Relaxed structures from a DFT study of Zn on Hf's site at the I2 stacking fault on (0001) in Hf (P63/mmc)

They can include metastable forms and reference structures, such as a clean host or a free molecule. Learned potentials proposed many of the starting structures, and made any amorphous part.

A guest at one site (Hf119Zn), relaxed in r2SCAN:
120
Lattice="9.5955 -5.54 0 0 11.08 0 -1.5993 -0.9233 25.3368" pbc="T T T"
Hf 6.399 -3.693 2.476
Hf 1.597 -0.921 2.482
Hf 4.798 -0.92 2.484
Hf 7.994 -0.925 2.483
Hf 0.001 1.843 2.482
Hf 3.198 1.846 2.475
Hf 6.401 1.846 2.483
Hf 1.603 4.615 2.484
Hf 4.799 4.621 2.483
Hf 7.999 4.618 2.482
Hf 0.001 7.388 2.476
Hf 3.196 7.386 2.483
Hf 4.794 -2.769 4.995
Hf 8.001 -2.772 5.006
Hf 3.193 -0.004 5.007
Hf 6.397 -0.001 5.012
Hf 1.594 2.767 5.007
Hf 4.801 2.772 4.995
Hf 7.995 2.776 5.006
Hf -0.001 5.536 4.995
Hf 3.198 5.54 5.012
Hf 6.401 5.536 5.006
Hf 1.6 8.315 5.006
Hf -0.001 0 5.053
Hf 6.371 -3.678 7.509
Hf 1.566 -0.904 7.547
Hf 4.785 -0.921 7.542
Hf 8.001 -0.936 7.542
Hf 0 1.808 7.547
Hf 3.226 1.863 7.509
Hf 6.407 1.858 7.542
Hf 1.595 4.604 7.542
Hf 4.813 4.619 7.542
Hf 8.03 4.636 7.547
Hf 0.001 7.356 7.509
Hf 3.19 7.398 7.542
Hf 4.799 -2.771 10.08
Hf 7.997 -2.784 10.066
Zn 0 0 10.106
Hf 3.181 0.004 10.067
Hf 6.396 0 10.074
Hf 1.594 2.753 10.067
Hf 4.795 2.768 10.08
Hf 8.008 2.781 10.065
Hf -0.001 5.541 10.08
Hf 3.198 5.54 10.074
Hf 6.413 5.545 10.065
Hf 1.587 8.318 10.066
Hf 8.005 -4.621 12.621
Hf 6.421 -1.856 12.625
Hf 1.593 0.92 12.621
Hf 4.777 0.908 12.625
Hf 7.994 0.95 12.625
Hf 3.175 3.683 12.625
Hf 4.82 6.448 12.625
Hf 1.604 6.489 12.625
Hf 0.001 9.243 12.621
Hf 3.233 -1.865 12.659
Hf 0.001 3.732 12.659
Hf 6.364 3.675 12.659
Hf 6.411 -3.703 15.157
Hf 1.593 -0.92 15.152
Hf 4.805 -0.927 15.181
Hf 7.994 -0.916 15.181
Hf 0 1.84 15.152
Hf 3.182 1.837 15.157
Hf 6.39 1.841 15.181
Hf 1.6 4.624 15.181
Hf 4.789 4.614 15.181
Hf 8.001 4.619 15.152
Hf -0.001 7.404 15.157
Hf 3.204 7.381 15.181
Hf 8 -4.617 17.71
Hf 3.196 -1.844 17.715
Hf 6.397 -1.848 17.71
Hf 1.598 0.923 17.709
Hf 4.798 0.925 17.711
Hf 7.998 0.924 17.71
Hf 0.002 3.69 17.715
Hf 3.2 3.693 17.711
Hf 6.402 3.696 17.716
Hf 1.598 6.464 17.71
Hf 4.8 6.465 17.71
Hf 0.001 9.237 17.71
Hf 6.396 -3.694 20.23
Hf 1.598 -0.923 20.233
Hf 4.797 -0.924 20.233
Hf 7.995 -0.925 20.231
Hf 0 1.846 20.233
Hf 3.196 1.845 20.229
Hf 6.396 1.846 20.232
Hf 1.598 4.617 20.233
Hf 4.797 4.616 20.232
Hf 7.995 4.616 20.232
Hf -0.001 7.386 20.23
Hf 3.197 7.387 20.231
Hf 7.996 -4.616 22.764
Hf 3.2 -1.847 22.766
Hf 6.398 -1.846 22.764
Hf 1.601 0.924 22.762
Hf 4.798 0.923 22.764
Hf 7.997 0.923 22.762
Hf 0.001 3.694 22.766
Hf 3.199 3.694 22.764
Hf 6.398 3.694 22.767
Hf 1.6 6.464 22.764
Hf 4.798 6.464 22.762
Hf 0 9.233 22.764
Hf 6.396 -3.694 25.288
Hf 1.599 -0.924 25.288
Hf 4.798 -0.924 25.29
Hf 7.995 -0.924 25.287
Hf 0 1.846 25.288
Hf 3.199 1.847 25.286
Hf 6.396 1.846 25.288
Hf 1.599 4.617 25.29
Hf 4.797 4.616 25.288
Hf 7.996 4.616 25.292
Hf -0.001 7.386 25.288
Hf 3.197 7.386 25.287

A guest at one site (Hf119Zn), relaxed in r2SCAN:
120
Lattice="9.5955 -5.54 0 0 11.08 0 -1.5993 -0.9233 25.3368" pbc="T T T"
Hf 6.399 -3.692 2.49
Hf 1.61 -0.916 2.487
Hf 4.789 -0.916 2.487
Hf 8.001 -0.925 2.481
Hf 3.199 1.847 2.54
Hf 0.011 1.852 2.487
Hf 6.389 1.852 2.487
Hf 1.601 4.606 2.487
Hf 4.799 4.607 2.487
Hf 7.994 4.615 2.48
Hf 0.002 7.388 2.49
Hf 3.2 7.392 2.481
Hf 4.8 -2.751 4.999
Hf 8.011 -2.783 5
Hf -0.027 -0.015 4.983
Hf 3.197 0.03 5.034
Hf 6.422 -0.015 4.983
Hf 1.625 2.754 5.034
Hf 4.771 2.754 5.034
Hf 7.98 2.757 4.999
Hf 0.017 5.533 4.999
Hf 6.378 5.532 4.999
Hf 3.198 5.569 4.983
Hf 1.596 8.329 5
Hf 6.398 -3.693 7.531
Hf 1.573 -0.882 7.523
Hf 4.826 -0.883 7.523
Hf 8.031 -0.942 7.534
Hf 0.023 1.803 7.523
Hf 6.375 1.803 7.523
Hf 1.648 4.621 7.523
Hf 4.749 4.62 7.523
Hf 7.963 4.597 7.534
Hf 0.001 7.387 7.531
Hf 3.2 7.426 7.534
Zn 3.198 1.846 7.564
Hf 3.198 0.012 10.031
Hf 1.609 2.763 10.031
Hf 4.786 2.763 10.031
Hf 8.01 -2.792 10.072
Hf 4.809 -2.747 10.072
Hf -0.039 -0.023 10.081
Hf 6.434 -0.023 10.081
Hf 7.98 2.748 10.071
Hf 0.025 5.538 10.072
Hf 6.37 5.537 10.071
Hf 3.197 5.584 10.081
Hf 1.587 8.333 10.072
Hf 7.989 -4.617 12.641
Hf 6.402 -1.852 12.643
Hf 3.199 -1.826 12.606
Hf 1.604 0.926 12.601
Hf 4.793 0.926 12.601
Hf 8.003 0.922 12.642
Hf 0.018 3.683 12.606
Hf 3.198 3.688 12.601
Hf 6.38 3.683 12.606
Hf 1.597 6.47 12.643
Hf 4.8 6.47 12.642
Hf -0.004 9.227 12.641
Hf 6.396 -3.694 15.19
Hf 1.599 -0.921 15.171
Hf 4.795 -0.921 15.171
Hf 8.003 -0.928 15.18
Hf 0.002 1.845 15.171
Hf 3.198 1.846 15.156
Hf 6.393 1.846 15.171
Hf 1.6 4.614 15.171
Hf 4.795 4.614 15.171
Hf 7.988 4.612 15.179
Hf -0.001 7.386 15.19
Hf 3.198 7.395 15.18
Hf 7.999 -4.617 17.715
Hf 3.199 -1.846 17.711
Hf 6.398 -1.844 17.715
Hf 1.602 0.925 17.709
Hf 4.797 0.925 17.709
Hf 7.995 0.923 17.716
Hf 0.001 3.693 17.711
Hf 3.2 3.692 17.709
Hf 6.398 3.694 17.711
Hf 1.602 6.463 17.715
Hf 4.797 6.462 17.716
Hf 0.001 9.236 17.715
Hf 6.396 -3.694 20.238
Hf 1.599 -0.922 20.235
Hf 4.797 -0.922 20.234
Hf 7.996 -0.924 20.238
Hf 0 1.846 20.235
Hf 3.198 1.846 20.234
Hf 6.395 1.845 20.235
Hf 1.6 4.615 20.234
Hf 4.796 4.615 20.235
Hf 7.995 4.616 20.237
Hf -0.001 7.386 20.238
Hf 3.198 7.387 20.238
Hf 7.999 -4.615 22.769
Hf 3.198 -1.846 22.769
Hf 6.397 -1.846 22.768
Hf 1.601 0.924 22.77
Hf 4.798 0.925 22.769
Hf 7.997 0.924 22.77
Hf 0.001 3.693 22.769
Hf 3.2 3.692 22.769
Hf 6.399 3.694 22.767
Hf 1.6 6.463 22.768
Hf 4.799 6.463 22.77
Hf 0.002 9.235 22.769
Hf 6.398 -3.695 25.291
Hf 1.599 -0.919 25.294
Hf 4.797 -0.923 25.288
Hf 7.998 -0.924 25.291
Hf 0.004 1.844 25.294
Hf 3.194 1.844 25.295
Hf 6.395 1.845 25.29
Hf 1.599 4.616 25.288
Hf 4.795 4.616 25.29
Hf 7.996 4.617 25.288
Hf -0.001 7.389 25.291
Hf 3.199 7.388 25.291

A guest at one site (Hf119Zn), relaxed in r2SCAN:
120
Lattice="9.5955 -5.54 0 0 11.08 0 -1.5993 -0.9233 25.3368" pbc="T T T"
Hf 6.398 -3.692 2.475
Hf 1.59 -0.871 2.475
Hf 4.809 -0.872 2.475
Hf 8.017 -0.934 2.474
Hf 0.041 1.812 2.475
Zn 3.198 1.846 2.475
Hf 6.358 1.812 2.475
Hf 1.65 4.6 2.475
Hf 4.748 4.6 2.475
Hf 7.977 4.606 2.474
Hf 0.001 7.387 2.475
Hf 3.2 7.41 2.474
Hf 8.015 -2.784 4.985
Hf 4.799 -2.747 4.986
Hf -0.022 -0.013 5.004
Hf 3.198 0.03 4.96
Hf 6.417 -0.013 5.004
Hf 1.624 2.754 4.96
Hf 4.771 2.754 4.959
Hf 7.975 2.756 4.985
Hf 0.02 5.529 4.986
Hf 6.374 5.529 4.985
Hf 3.197 5.564 5.004
Hf 1.596 8.333 4.985
Hf 6.398 -3.693 7.512
Hf 1.608 -0.917 7.517
Hf 4.79 -0.917 7.519
Hf 7.999 -0.924 7.523
Hf 3.199 1.847 7.465
Hf 0.01 1.851 7.517
Hf 6.39 1.851 7.518
Hf 1.601 4.607 7.519
Hf 4.798 4.608 7.518
Hf 7.995 4.616 7.522
Hf 0.001 7.387 7.512
Hf 3.2 7.389 7.523
Hf 4.8 -2.772 10.066
Hf 7.993 -2.77 10.065
Hf -0.002 -0.001 10.07
Hf 3.198 0.001 10.064
Hf 6.4 -0.002 10.07
Hf 1.6 2.769 10.064
Hf 4.797 2.77 10.063
Hf 7.999 2.769 10.066
Hf -0.001 5.543 10.066
Hf 3.198 5.543 10.07
Hf 6.398 5.543 10.066
Hf 1.597 8.307 10.065
Hf 7.997 -4.616 12.635
Hf 3.199 -1.844 12.633
Hf 6.397 -1.846 12.635
Hf 1.6 0.924 12.634
Hf 4.798 0.924 12.634
Hf 7.996 0.924 12.636
Hf 0.002 3.692 12.633
Hf 3.199 3.694 12.634
Hf 6.397 3.693 12.633
Hf 1.6 6.463 12.635
Hf 4.798 6.463 12.636
Hf 0.001 9.234 12.635
Hf 6.396 -3.694 15.184
Hf 1.599 -0.925 15.182
Hf 4.796 -0.924 15.181
Hf 7.996 -0.924 15.183
Hf -0.001 1.847 15.182
Hf 3.198 1.847 15.182
Hf 6.396 1.846 15.182
Hf 1.598 4.616 15.181
Hf 4.797 4.616 15.182
Hf 7.996 4.616 15.182
Hf -0.001 7.386 15.184
Hf 3.198 7.387 15.183
Hf 7.997 -4.616 17.723
Hf 3.199 -1.846 17.722
Hf 6.398 -1.846 17.721
Hf 1.6 0.924 17.725
Hf 4.799 0.925 17.723
Hf 7.998 0.924 17.724
Hf 0 3.693 17.722
Hf 3.2 3.694 17.723
Hf 6.399 3.694 17.721
Hf 1.601 6.464 17.721
Hf 4.799 6.464 17.724
Hf 0.001 9.234 17.723
Hf 6.396 -3.694 20.244
Hf 1.599 -0.92 20.245
Hf 4.797 -0.924 20.24
Hf 7.996 -0.924 20.245
Hf 0.003 1.844 20.245
Hf 3.194 1.844 20.246
Hf 6.396 1.846 20.244
Hf 1.598 4.617 20.24
Hf 4.797 4.616 20.244
Hf 7.995 4.616 20.241
Hf -0.001 7.386 20.244
Hf 3.198 7.386 20.245
Hf 8.007 -4.612 22.774
Hf 3.19 -1.84 22.774
Hf 6.401 -1.848 22.773
Hf 1.599 0.923 22.825
Hf 4.79 0.928 22.774
Hf 7.998 0.924 22.781
Hf 0.002 3.683 22.774
Hf 3.199 3.684 22.774
Hf 6.395 3.692 22.772
Hf 1.6 6.468 22.773
Hf 4.799 6.464 22.781
Hf 0.009 9.24 22.774
Hf 3.201 -3.668 25.293
Hf 6.417 -3.71 25.293
Hf 1.598 -0.895 25.316
Hf 4.816 -0.935 25.274
Hf 0.024 1.831 25.316
Hf 3.173 1.832 25.316
Hf 6.375 1.83 25.293
Hf -1.576 4.606 25.293
Hf 1.598 4.638 25.274
Hf 4.772 4.606 25.293
Hf 7.976 4.605 25.273
Hf -0.004 7.412 25.293

A guest at one site (Hf119Zn), relaxed in r2SCAN:
120
Lattice="9.5955 -5.54 0 0 11.08 0 -1.5993 -0.9233 25.3368" pbc="T T T"
Hf 1.576 -0.908 2.443
Hf 0.001 1.819 2.443
Hf 8.022 4.631 2.443
Hf 6.379 -3.681 2.485
Hf 4.779 -0.908 2.466
Hf 7.995 -0.947 2.466
Hf 3.22 1.859 2.485
Hf 6.421 1.858 2.466
Hf 1.603 4.592 2.466
Hf 4.819 4.632 2.466
Hf 0.001 7.365 2.485
Hf 3.177 7.398 2.466
Hf 0 0 4.932
Hf 4.793 -2.769 4.986
Hf 8.003 -2.776 4.983
Hf 3.189 -0.004 4.983
Hf 6.396 -0.001 4.977
Hf 1.591 2.764 4.983
Hf 4.8 2.771 4.986
Hf 7.996 2.778 4.983
Hf -0.001 5.535 4.986
Hf 3.197 5.539 4.977
Hf 6.404 5.536 4.983
Hf 1.598 8.319 4.983
Hf 6.398 -3.692 7.525
Hf 1.598 -0.921 7.52
Hf 4.799 -0.922 7.522
Hf 7.997 -0.922 7.522
Hf 0.001 1.844 7.52
Hf 3.2 1.848 7.524
Hf 6.398 1.847 7.522
Hf 1.601 4.617 7.522
Hf 4.798 4.618 7.522
Hf 7.999 4.618 7.519
Hf 0.001 7.386 7.525
Hf 3.2 7.387 7.522
Hf 4.798 -2.771 10.07
Hf 7.996 -2.771 10.068
Hf -0.001 -0.001 10.064
Hf 3.198 -0.001 10.067
Hf 6.396 -0.001 10.068
Hf 1.598 2.77 10.067
Hf 4.794 2.768 10.07
Hf 7.995 2.769 10.067
Hf -0.001 5.541 10.07
Hf 3.198 5.54 10.068
Hf 6.396 5.539 10.067
Hf 1.599 8.31 10.068
Hf 7.997 -4.618 12.638
Hf 3.2 -1.847 12.639
Hf 6.397 -1.846 12.639
Hf 1.599 0.923 12.637
Hf 4.798 0.923 12.639
Hf 7.996 0.923 12.638
Hf 0 3.695 12.639
Hf 3.198 3.693 12.639
Hf 6.397 3.693 12.64
Hf 1.6 6.463 12.639
Hf 4.798 6.463 12.638
Hf -0.001 9.234 12.638
Hf 6.396 -3.695 15.187
Hf 1.597 -0.924 15.187
Hf 4.797 -0.924 15.189
Hf 7.995 -0.923 15.186
Hf -0.002 1.845 15.187
Hf 3.197 1.846 15.186
Hf 6.395 1.845 15.188
Hf 1.598 4.616 15.189
Hf 4.796 4.615 15.188
Hf 7.995 4.616 15.189
Hf -0.002 7.387 15.187
Hf 3.198 7.385 15.186
Hf 7.997 -4.621 17.728
Hf 3.199 -1.846 17.726
Hf 6.398 -1.847 17.725
Hf 1.6 0.924 17.722
Hf 4.799 0.924 17.726
Hf 7.997 0.923 17.722
Hf 0.001 3.694 17.726
Hf 3.199 3.694 17.726
Hf 6.401 3.696 17.728
Hf 1.599 6.464 17.725
Hf 4.798 6.464 17.722
Hf -0.003 9.236 17.728
Hf 6.405 -3.7 20.245
Hf 1.589 -0.928 20.246
Hf 7.995 -0.927 20.244
Hf -0.009 1.84 20.246
Hf 3.201 1.848 20.244
Hf 6.397 1.856 20.246
Hf 4.806 4.612 20.246
Hf -0.002 7.396 20.245
Hf 3.195 7.388 20.244
Hf 4.797 -0.924 20.253
Hf 1.598 4.616 20.253
Hf 7.996 4.617 20.298
Hf 7.997 -4.646 22.797
Hf 6.395 -1.872 22.774
Hf 3.179 -1.831 22.774
Hf 1.62 0.935 22.754
Hf 4.823 0.935 22.774
Hf 7.998 0.902 22.754
Hf 0.004 3.668 22.774
Hf 3.221 3.71 22.774
Hf 6.424 3.709 22.798
Hf 1.577 6.474 22.774
Hf 4.78 6.475 22.754
Hf -0.025 9.249 22.797
Hf 6.388 -3.746 25.284
Hf 1.557 -0.89 25.284
Hf 4.797 -0.924 25.284
Hf 7.996 -0.945 25.283
Hf 0.008 1.793 25.284
Hf 3.217 1.857 25.283
Hf 6.448 1.866 25.284
Hf 1.599 4.617 25.284
Zn 7.998 4.617 25.288
Hf 4.84 4.651 25.284
Hf -0.05 7.405 25.284
Hf 3.179 7.397 25.283
